Relaxed crystal structures

SrMg3Ga (P21/m), relaxed in r2SCAN:
{"group": "P2_1/m", "cell": {"a": 7.611, "b": 4.515, "c": 7.995, "beta": 106.48}, "sites": [["Sr", "2e", 0.1949, 0.25, 0.1777], ["Mg", "2e", 0.0952, 0.25, 0.6421], ["Mg", "2e", 0.6517, 0.25, 0.4741], ["Mg", "2e", 0.6507, 0.25, 0.1035], ["Ga", "2e", 0.4774, 0.25, 0.7429]]}

Zr3Ni4As4 (Pm), relaxed in r2SCAN:
{"group": "Pm", "cell": {"a": 6.445, "b": 3.821, "c": 7.204, "beta": 90.36}, "sites": [["Zr", "1a", 0, 0, 0], ["Zr", "1a", 0.4917, 0, 0.8632], ["Zr", "1b", 0.5374, 0.5, 0.4844], ["Ni", "1a", 0.3983, 0, 0.2367], ["Ni", "1a", 0.8749, 0, 0.6185], ["Ni", "1b", 0.1665, 0.5, 0.734], ["Ni", "1b", 0.6567, 0.5, 0.1164], ["As", "1a", 0.24, 0, 0.5464], ["As", "1a", 0.7772, 0, 0.3013], ["As", "1b", 0.2808, 0.5, 0.0742], ["As", "1b", 0.7891, 0.5, 0.7972]]}

Zr3Ni4As4 (Immm), relaxed in r2SCAN:
{"group": "Immm", "cell": {"a": 12.735, "b": 6.929, "c": 3.778}, "sites": [["Zr", "2d", 0.5, 0, 0.5], ["Zr", "4e", 0.1201, 0, 0], ["Ni", "8n", 0.3215, 0.1951, 0], ["As", "4f", 0.2192, 0.5, 0], ["As", "4h", 0, 0.2178, 0.5]]}

Y5Zn2 (C2/c), relaxed in r2SCAN:
{"group": "C2/c", "cell": {"a": 16.643, "b": 6.734, "c": 7.012, "beta": 94.4}, "sites": [["Y", "4e", 0, 0.0488, 0.25], ["Y", "8f", 0.0939, 0.3791, 0.9496], ["Y", "8f", 0.223, 0.0557, 0.2893], ["Zn", "8f", 0.1107, 0.2128, 0.5529]]}

MoP2 (Cmc21), relaxed in r2SCAN:
{"group": "Cmc2_1", "cell": {"a": 3.162, "b": 11.197, "c": 5.001}, "sites": [["Mo", "4a", 0, 0.0934, 0], ["P", "4a", 0, 0.2995, 0.1967], ["P", "4a", 0, 0.4311, 0.8808]]}

CaRuGe (P4/nmm), relaxed in r2SCAN:
{"group": "P4/nmm", "origin": 2, "cell": {"a": 4.318, "c": 6.632}, "sites": [["Ca", "2c", 0.25, 0.25, 0.3138], ["Ru", "2a", 0.75, 0.25, 0], ["Ge", "2c", 0.25, 0.25, 0.8155]]}

CaRhGe (P4/nmm), relaxed in r2SCAN:
{"group": "P4/nmm", "origin": 2, "cell": {"a": 4.186, "c": 6.908}, "sites": [["Ca", "2c", 0.25, 0.25, 0.3234], ["Rh", "2a", 0.75, 0.25, 0], ["Ge", "2c", 0.25, 0.25, 0.8013]]}
